Relaxed point defects in CuTaO3 (R-3c)

Each is one defect in a periodic cell, named by the atoms that it adds and removes. Nearby atoms may have rearranged, and its site needn't be the most stable one. Unless it was free, the lattice is the bulk crystal's, which may come from another functional.

One O vacancy (Cu16O47Ta16), relaxed in r2SCAN:
79
Lattice="5.193 8.9946 0 5.193 -8.9946 0 0 23.9856 -9.4211" pbc="T T T"
Ta 5.048 23.917 -9.397
Ta 2.643 28.402 -9.358
O 3.619 14.775 -8.262
O 3.579 18.183 -8.285
O 6.198 19.195 -8.258
Cu 0.072 20.929 -8.262
O 3.362 20.885 -8.33
Cu 5.372 20.977 -8.265
O 0.95 22.673 -8.306
O 6.215 22.746 -8.251
O 5.841 16.464 -8.192
O 8.835 18.266 -8.213
O 1.013 19.206 -8.224
O 8.429 20.993 -8.243
O 3.536 23.654 -8.232
O 5.741 25.44 -8.229
Cu 7.738 25.459 -8.235
Ta 2.461 22.184 -7.232
Ta 2.654 13.545 -7.109
Ta 5.081 17.984 -7.096
Ta 5.192 8.895 -7.018
Cu 7.572 15.738 -6.935
Cu 7.851 19.582 -5.97
O 6.783 8.731 -5.857
O 4.628 10.495 -5.873
O 6.803 12.111 -5.877
O 4.247 13.326 -5.903
O 9.29 13.253 -5.894
O 2 14.991 -5.888
Cu 5.569 14.991 -5.888
Cu 10.368 14.991 -5.888
O 4.247 16.656 -5.873
O 9.29 16.729 -5.882
O 6.803 17.871 -5.899
O 4.628 19.487 -5.903
O 6.783 21.251 -5.919
Cu 7.851 10.4 -5.807
Cu 7.572 14.244 -4.842
Ta 5.192 21.087 -4.758
Ta 5.081 11.998 -4.68
Ta 2.654 16.437 -4.667
Ta 2.461 7.798 -4.545
O 1.013 10.776 -3.552
O 8.835 11.716 -3.563
O 5.841 13.518 -3.585
O 5.741 4.542 -3.547
Cu 7.738 4.523 -3.541
O 3.536 6.328 -3.544
O 6.215 7.236 -3.525
O 0.95 7.309 -3.47
Cu 5.372 9.005 -3.511
O 8.429 8.989 -3.533
Cu 0.072 9.053 -3.515
O 6.198 10.787 -3.519
O 3.579 11.799 -3.491
O 3.619 15.207 -3.514
O 3.362 9.097 -3.446
Ta 2.643 1.58 -2.418
Ta 5.048 6.065 -2.379
Ta 7.675 1.487 -2.293
Ta 0.05 5.849 -2.292
Cu 7.806 7.51 -1.296
O 4.6 -1.547 -1.179
O 6.776 0.219 -1.155
O 4.199 1.241 -1.178
Cu 0.07 2.998 -1.178
O 2.038 2.998 -1.178
Cu 5.09 2.998 -1.178
O 7.116 2.998 -1.178
O 9.352 4.651 -1.212
O 4.199 4.756 -1.178
O 6.776 5.777 -1.201
O 4.6 7.544 -1.176
O 6.789 9.226 -1.211
O 6.789 -3.229 -1.144
Cu 7.806 -1.513 -1.06
O 9.352 1.345 -1.143
Ta 0.05 0.147 -0.064
Ta 7.675 4.509 -0.062
